Relaxed structures: AlSc on amorphous ZrO2

The learned potential PET-MAD made the oxide and the electrode by melting and quenching. DFT then relaxed the atoms toward forces of 0.1 eV/Å.

A periodic stack of oxide and electrode (Al29O84Sc29Zr42), relaxed in r2SCAN:
184
Lattice="10.5 0 0 0 10.5 0 0 0 25.6373" pbc="T T T"
Zr 4.118 0.611 0.253
Zr 8.021 2.471 0.396
Zr 6.787 9.312 0.493
Zr 3.806 3.936 0.608
O 7.65 4.583 0.863
O 1.928 3.306 0.979
O 10.417 5.494 1.036
O 6.066 7.379 0.98
O 9.929 3.015 1.095
O 2.268 0.478 1.216
O 7.09 0.7 1.224
Zr 9.765 7.394 1.179
O 4.748 2.222 1.444
O 2.888 7.979 1.379
O 4.977 9.747 1.618
O 8.406 8.968 1.687
O 10.407 0.531 1.796
O 4.142 5.369 2.09
Zr 4.5 7.514 2.331
Zr 1.11 2.2 2.412
O 7.915 2.535 2.489
Zr 1.973 9.384 2.514
Zr 8.998 4.415 2.556
Zr 8.536 0.292 2.827
O 0.435 8.151 2.812
O 8.819 6.511 2.905
Zr 6.002 1.439 3.138
O 2.863 3.003 3.473
O 0.101 3.506 3.59
O 3.45 8.692 3.78
O 6.813 9.908 3.84
O 1.636 0.523 3.899
Zr 4.11 4.688 4.12
O 5.726 3.267 4.225
O 5.322 6.506 4.282
Zr 9.674 7.646 4.393
O 4.514 0.724 4.52
O 9.492 9.867 4.473
O 8.422 4.346 4.636
O 2.596 5.733 4.725
O 7.748 1.456 4.764
Zr 2.978 1.893 5.147
O 10.441 6.001 5.191
Zr 4.21 9.406 5.541
Zr 10.34 3.953 5.637
Zr 7.167 3.164 5.747
Zr 0.598 0.033 5.752
O 0.944 2.143 5.842
Zr 7.6 10.148 5.768
Zr 6.59 6.742 5.886
O 0.587 8.428 5.948
O 3.661 3.567 5.99
O 8.328 7.937 5.952
Zr 1.703 6.672 6.224
O 5.982 8.748 6.289
O 2.688 0.08 6.404
O 3.376 7.846 6.541
O 6.423 4.882 6.669
O 8.995 3.148 6.878
O 9.441 0.052 6.963
O 1.09 4.771 7.21
Sc 9.574 8.484 7.724
Sc 2.95 3.968 7.79
Al 6.061 1.186 8.212
Sc 9.185 1.677 8.23
Al 3.624 6.999 8.233
Sc 6.017 8.609 8.435
Sc 3.266 0.155 8.461
Sc 5.909 5.161 8.62
Sc 0.733 5.742 9.091
Al 1.604 8.503 9.353
Al 8.393 6.402 9.512
Al 1.382 2.075 9.665
Al 7.953 10.108 9.856
Sc 4.236 2.564 10.343
Al 7.229 2.299 10.398
Al 3.649 5.316 10.472
Al 9.306 3.877 10.697
Al 9.869 8.447 10.682
Sc 4.019 8.147 10.818
Al 6.902 7.788 11.144
Al 2.283 10.493 11.16
Sc 9.888 1.039 11.528
Sc 5.679 0.029 11.566
Al 1.574 6.84 11.669
Sc 1.625 4.002 11.922
Sc 6.337 4.976 11.912
Sc 9.278 6.219 12.334
Al 8.273 9.464 12.796
Al 4.328 3.228 13.168
Sc 0.748 9.01 13.317
Al 3.578 9.443 13.381
Sc 7.112 2.31 13.536
Al 9.94 3.271 13.491
Sc 3.764 6.341 13.508
Sc 1.931 1.447 13.682
Al 6.625 7.2 13.775
Al 8.31 4.935 14.631
Sc 0.731 5.899 14.56
Sc 6.075 10.111 14.778
Sc 9.389 0.54 14.919
Al 9.046 7.806 14.877
Al 2.598 3.849 15.051
Al 2.538 8.128 15.435
Sc 5.724 4.785 15.54
Al 4.518 1.942 15.778
Al 5.024 7.647 15.962
Al 1.72 10.466 16.103
Sc 10.226 3.583 16.532
Sc 7.2 1.847 16.994
Sc 2.925 5.764 17.041
Sc 7.49 8.748 17.031
Al 8.368 5.795 17.178
Sc 0.306 7.959 17.324
Al 10.112 0.467 17.54
Sc 4.45 9.993 17.639
Sc 2.218 2.293 17.833
Al 4.84 3.706 17.922
Al 5.655 6.291 18.187
O 0.817 3.687 18.425
O 1.856 6.838 18.382
O 7.552 8.9 18.97
O 7.776 1.995 19.087
Zr 0.184 5.553 19.229
O 10.046 7.55 19.225
O 9.594 0.24 19.274
O 5.608 0.398 19.307
O 3.502 9.407 19.381
Zr 9.872 2.481 19.55
Zr 7.507 4.134 19.54
O 3.017 2.048 19.656
O 5.396 3.683 19.684
O 4.743 6.517 19.805
Zr 7.555 0.131 19.99
Zr 2.939 7.531 19.998
Zr 8.29 7.47 20.303
Zr 3.511 3.879 20.514
Zr 4.085 0.548 20.61
O 9.579 4.36 20.623
O 2.006 5.597 20.635
O 7.223 5.716 20.885
O 1.488 8.66 21.015
Zr 0.223 10.291 20.973
O 6.478 8.236 21.308
O 8.971 9.298 21.328
O 9.752 1.628 21.549
O 2.131 0.518 21.736
O 4.417 2.222 21.93
O 6.995 0.513 21.971
O 7.451 3.168 21.994
Zr 5.598 6.486 21.972
O 2.085 3.543 22.086
O 3.471 7.296 22.119
O 9.102 6.864 22.22
O 4.305 9.803 22.232
O 4.36 4.838 22.26
Zr 8.816 4.81 22.512
Zr 2.14 5.642 22.85
Zr 2.396 9.054 22.861
Zr 6.198 9.37 22.987
Zr 8.416 1.6 23.082
Zr 2.528 1.954 23.16
O 0.256 9.952 23.21
Zr 5.642 3.368 23.261
O 0.229 5.068 23.347
O 6.905 5.216 23.325
O 1.241 7.464 23.483
Zr 9.655 8.233 23.603
O 5.81 7.45 23.791
O 9.023 3.478 24.176
O 7.888 9.326 24.186
O 6.768 2.144 24.381
O 0.987 2.162 24.421
O 2.577 10.467 24.414
O 3.986 2.356 24.571
O 2.475 4.824 24.699
O 5.421 10.127 24.732
O 9.147 1.016 24.955
O 5.26 4.593 25.022
O 8.627 6.957 25.085
Zr 0.467 4.089 25.197
Zr 0.527 0.294 25.341
Zr 6.768 5.975 25.253
O 0.104 8.786 25.562

A periodic stack of oxide and electrode (Al29O84Sc29Zr42), relaxed in r2SCAN:
184
Lattice="10.5 0 0 0 10.5 0 0 0 25.5072" pbc="T T T"
O 4.2 0.002 0.13
Zr 3.352 8.714 0.134
Zr 1.989 5.851 0.272
O 0.709 0.919 0.451
Zr 7.507 2.935 0.501
O 6.026 4.541 0.632
O 8.415 1.121 0.841
Zr 1.783 2.576 0.812
O 5.741 1.86 0.854
O 4.197 6.779 0.863
O 6.585 8.864 1.009
O 1.671 7.758 1.087
O 7.655 6.606 1.25
O 0.504 5.348 1.632
Zr 4.615 3.62 1.717
O 2.669 4.362 1.655
O 9.332 9.344 1.697
O 3.166 1.661 2.035
Zr 9.073 5.31 1.952
Zr 9.88 0.851 2.237
O 3.894 8.986 2.241
Zr 4.828 0.371 2.272
O 8.062 3.582 2.396
O 0.717 2.493 2.627
Zr 7.634 8.276 2.741
Zr 0.571 8.227 2.828
O 9.413 7.104 2.981
Zr 4.222 7.075 3.07
O 0.928 10.246 3.102
O 5.295 2.414 3.176
O 6.521 10.204 3.197
O 4.655 5.024 3.276
O 2.14 6.767 3.481
Zr 1.453 4.718 3.615
O 6.217 7.234 3.728
O 8.93 1.419 3.942
O 9.94 4.631 3.918
Zr 2.156 1.317 3.982
O 3.862 0.359 4.318
O 2.721 3.304 4.361
O 8.431 9.055 4.48
Zr 8.469 3.372 4.602
Zr 7.348 0.296 4.932
Zr 5.181 3.419 4.915
O 6.958 4.769 5.008
O 0.528 8.179 4.96
O 4.155 7.359 5.115
O 6.826 2.243 5.301
O 1.703 5.304 5.605
Zr 5.953 6.422 5.684
O 1.322 1.295 5.782
Zr 2.178 7.328 5.804
O 4.571 4.947 6.209
O 4.095 2.34 6.302
Zr 9.405 8.48 6.268
O 9.329 3.029 6.428
O 6.014 10.268 6.41
O 8.692 0.054 6.55
Zr 4.093 0.323 6.601
O 7.529 7.365 6.606
O 2.789 9.232 6.559
Sc 2.805 3.985 6.699
Zr 10.329 1.263 7.105
Sc 8.735 3.982 8.123
Sc 7.212 10.4 8.194
Al 0.185 6.621 8.285
Sc 2.146 9.027 8.434
Sc 7.733 7.199 8.621
Al 2.756 6.217 8.915
Al 2.12 1.76 9.003
Al 9.84 9.252 9.059
Al 6.473 2.443 9.27
Al 4.943 8.22 9.252
Al 9.431 1.637 9.785
Al 3.826 3.668 9.881
Al 6.569 4.974 9.942
Sc 4.593 0.517 10.04
Sc 0.648 4.269 10.108
Al 1.186 10.486 10.658
Sc 0.713 7.606 11.062
Sc 4.435 6.141 11.325
Al 8.712 6.234 11.25
Al 7.145 0.911 11.353
Al 8.388 3.548 11.506
Al 3.437 8.804 11.472
Sc 6.738 8.558 11.668
Al 9.34 9.959 11.733
Al 2.825 1.674 11.902
Sc 5.406 3.13 12.226
Al 2.59 4.29 12.365
Sc 0.042 2.03 12.513
Al 2.323 6.939 13.241
Sc 0.009 5.108 13.301
Sc 1.548 9.877 13.374
Sc 4.727 0.165 13.56
Al 4.81 7.652 13.666
Sc 7.156 5.555 13.788
Sc 9.376 8.113 13.972
Sc 7.792 1.129 14.252
Sc 2.301 2.606 14.64
Al 6.763 8.845 14.85
Sc 4.013 5.324 15.04
Al 5.377 2.801 15.09
Al 9.925 3.074 15.168
Al 10.352 0.172 15.476
Al 9.355 5.879 15.831
Sc 1.535 7.748 15.859
Al 2.656 0.218 16.014
Al 4.436 8.485 16.146
Al 5.686 0.435 16.289
Al 1.285 4.794 16.313
Sc 7.657 3.619 16.804
Sc 6.78 6.597 17.127
Sc 8.422 9.238 17.168
Sc 3.647 3.055 17.468
Sc 0.032 2.034 17.782
Al 0.718 9.701 17.818
O 8.59 2.406 18.299
Sc 3.373 6.762 18.415
Sc 10.187 6.82 18.466
Sc 3.713 10.136 18.57
Zr 6.587 1.474 18.695
O 8.122 7.444 18.713
O 5.527 6.606 18.792
O 3.328 4.728 18.939
O 7.772 10.15 18.931
O 4.757 2.521 19.178
O 0.392 0.357 19.278
Zr 5.525 4.583 19.385
Zr 6.185 8.592 19.445
O 1.564 6.736 19.548
O 0.44 3.026 19.552
O 3.742 8.367 19.69
O 5.355 0.058 19.831
O 9.78 5.351 19.99
Zr 8.679 3.549 20.09
Zr 1.562 4.695 20.153
O 2.727 0.326 20.426
Zr 1.745 8.787 20.405
Zr 9.227 9.951 20.37
O 7.208 5.004 20.654
Zr 8.291 6.806 20.87
Zr 1.025 1.589 21.039
O 9.258 1.565 20.974
O 2.683 2.878 20.969
O 10.017 8.071 20.951
Zr 4.361 1.547 21.065
O 6.541 2.328 21.124
O 4.815 5.154 21.344
O 6.232 7.723 21.421
O 7.726 10.035 21.835
O 2.319 5.31 21.898
O 0.518 10.127 21.873
O 2.294 7.821 22.125
O 0.549 3.595 22.165
O 8.392 3.687 22.431
Zr 6.279 4.143 22.461
Zr 3.908 6.502 22.576
O 4.819 0.253 22.68
Zr 7.953 1.473 22.664
O 9.287 6.326 22.669
O 4.508 2.874 22.779
Zr 6.14 9.111 22.918
O 1.942 1.547 23.096
Zr 2.524 3.606 23.139
Zr 0.31 7.815 23.052
Zr 9.905 4.571 23.594
O 5.974 5.709 23.638
O 9.526 1.455 23.796
Zr 0.684 0.262 24.011
O 6.72 2.701 24.029
O 4.601 8.012 24.038
O 6.879 0.202 24.197
O 3.282 5.41 24.17
O 7.277 8.057 24.215
O 9.739 9.148 24.172
O 0.597 6.298 24.335
O 1.85 9.12 24.33
Zr 4.962 1.488 24.408
O 1.135 3.851 24.778
O 3.514 2.77 25.156
O 8.891 4.353 25.416
Zr 6.11 6.673 25.402
Zr 8.119 9.613 25.406

A periodic stack of oxide and electrode (Al29O84Sc29Zr42), relaxed in r2SCAN:
184
Lattice="10.5 0 0 0 10.5 0 0 0 25.8947" pbc="T T T"
O 4.393 2.506 0.057
Zr 6.769 5.572 0.323
O 2.37 0.378 0.496
Zr 9.671 4.048 0.547
Zr 3.357 7.373 0.456
O 4.68 9.001 0.553
Zr 8.596 9.122 0.569
O 8.394 2.305 0.716
O 1 2.718 0.813
O 4.929 6.222 0.964
O 1.598 8.259 1.04
Zr 6.344 2.253 1.129
O 0.618 5.195 1.209
O 10.264 10.486 1.224
O 7.037 7.876 1.369
O 9.559 7.759 1.709
O 5.121 0.757 1.774
O 5.989 4.085 1.81
O 8.337 5.209 1.778
O 3.135 3.989 1.945
O 7.654 10.31 1.873
Zr 1.638 9.976 2.212
Zr 0.779 6.727 2.392
Zr 5.784 9.386 2.355
Zr 9.199 1.292 2.57
O 2.989 6.897 2.597
O 9.73 3.265 2.747
Zr 1.496 3.237 2.911
Zr 4.726 5.518 2.901
Zr 7.942 6.982 3.049
O 7.24 2.055 3.178
O 0.832 1.134 3.3
O 3.438 9.73 3.256
Zr 7.466 4.097 3.506
O 5.631 7.662 3.629
O 1.035 8.641 3.69
O 1.435 4.976 3.829
O 9.946 6.487 3.938
O 5.517 4.163 4.32
O 5.92 10.3 4.264
O 2.893 2.414 4.38
O 9.049 0.625 4.469
O 8.14 8.444 4.54
Zr 3.083 7.761 4.567
O 7.616 5.761 4.724
Zr 3.893 0.532 4.923
O 3.861 5.898 4.86
Zr 10.082 8.217 5.175
Zr 7.156 1.286 5.342
Zr 0.293 1.161 5.572
O 0.074 3.159 5.571
O 7.698 3.282 5.65
Zr 3.854 3.867 5.577
Zr 6.285 8.54 5.583
Zr 0.555 5.309 5.668
O 1.561 7.259 5.734
O 5.108 1.84 5.761
O 4.226 8.969 5.768
O 2.196 0.255 6.043
Zr 6.763 5.058 6.493
O 9.745 6.8 6.536
O 10.366 9.703 6.563
O 7.174 10.066 6.566
O 2.204 4.518 6.66
O 6.394 7.092 7.025
Sc 9.21 3.136 7.193
O 4.993 4.285 7.182
Sc 1.669 9.759 7.735
Sc 8.784 10.319 7.783
Sc 9.435 6.161 8.338
Sc 1.626 4.282 8.567
Al 0.245 1.469 9.092
Sc 6.31 7.122 9.124
Sc 4.597 4.207 9.174
Al 7.476 4.441 9.242
Al 2.819 1.542 9.517
Al 7.976 1.911 9.531
Al 5.389 1.53 9.912
Al 3.166 6.882 9.869
Al 9.098 8.484 10.103
Al 6.904 9.923 10.073
Sc 4.204 9.48 10.642
Sc 9.971 3.622 10.726
Al 0.575 6.548 10.683
Al 8.337 6.018 11.228
Sc 1.374 10.046 11.204
Al 2.272 4.737 11.522
Sc 9.097 0.495 11.822
Sc 6.823 3.42 11.839
Al 4.818 5.756 11.841
Sc 3.795 2.318 12.145
Sc 6.764 8.186 12.291
Al 6.165 0.58 12.433
Al 9.991 8.242 12.659
Sc 2.513 7.452 12.934
Al 0.783 2.299 13.032
Sc 10.33 5.247 13.287
Al 3.75 10.084 13.432
Sc 8.562 2.406 14.388
Sc 3.033 4.549 14.378
Sc 6.399 5.059 14.361
Al 8.197 7.284 14.467
Al 7.851 10.11 14.528
Sc 0.715 10.181 14.519
Al 2.742 1.677 14.711
Sc 5.485 1.852 14.93
Sc 5.519 8.185 14.988
Al 0.223 7.35 15.371
Al 0.558 2.839 15.731
Al 9.15 5.111 15.731
Al 2.829 7.6 15.899
Al 3.686 10.262 16.405
Al 9.612 0.72 16.705
Al 7.02 6.206 16.802
Al 8.484 8.646 16.837
Sc 1.25 5.237 17.085
Sc 3.132 2.707 17.336
Al 5.982 3.36 17.341
Sc 4.319 5.581 17.293
Sc 6.993 0.531 17.754
Sc 8.681 3.415 17.898
Sc 1 8.874 17.866
Sc 5.502 8.224 18.057
Al 9.428 6.406 18.169
O 2.657 4.595 18.309
O 1.13 0.05 19.098
O 8.518 5.193 19.312
O 4.437 6.096 19.336
O 3.226 2.308 19.393
O 4.311 9.077 19.518
Zr 3.137 0.345 19.649
O 1.827 7.91 19.601
O 7.66 0.35 19.811
Zr 9.836 0.778 19.911
O 8.759 2.653 19.87
Zr 6.613 5.597 19.857
O 6.492 7.61 19.897
Zr 3.561 4.193 20.149
Zr 10.312 4.103 20.278
O 5.276 0.891 20.633
Zr 3.561 7.481 20.613
Zr 6.178 9.518 20.58
O 5.572 3.931 20.828
Zr 6.905 2.118 20.9
Zr 0.258 7.804 20.936
O 0.433 2.1 21.066
O 10.17 5.961 21.175
O 9.82 9.611 21.172
O 1.865 4.233 21.275
O 2.551 10.207 21.418
O 4.076 5.777 21.881
O 4.678 8.47 22.015
O 7.258 5.658 22.07
O 2.005 7.549 22.154
O 9.312 3.828 22.312
O 7.089 8.998 22.366
O 8.211 1.014 22.454
O 6.511 2.787 22.83
Zr 0.697 3.133 22.855
O 9.733 7.708 22.944
Zr 5.672 4.625 23.071
Zr 9.103 5.73 23.052
Zr 2.674 9.37 23.139
Zr 8.876 9.564 23.103
Zr 2.626 5.88 23.443
O 0.778 5.055 23.618
Zr 5.751 8.347 23.817
O 3.802 4.234 23.876
O 0.999 10.087 23.941
O 4.4 10.104 23.962
Zr 7.827 2.024 24.251
O 1.934 2.258 24.297
O 5.946 6.372 24.327
O 3.467 7.7 24.278
O 9.886 2.659 24.565
O 7.616 8.616 24.73
O 9.107 0.165 24.856
O 6.689 3.816 25.128
O 8.775 5.419 25.086
Zr 0.55 1.004 25.337
O 6.414 1.004 25.28
O 2.593 5.681 25.522
Zr 4.319 0.503 25.752
Zr 2.795 3.64 25.801
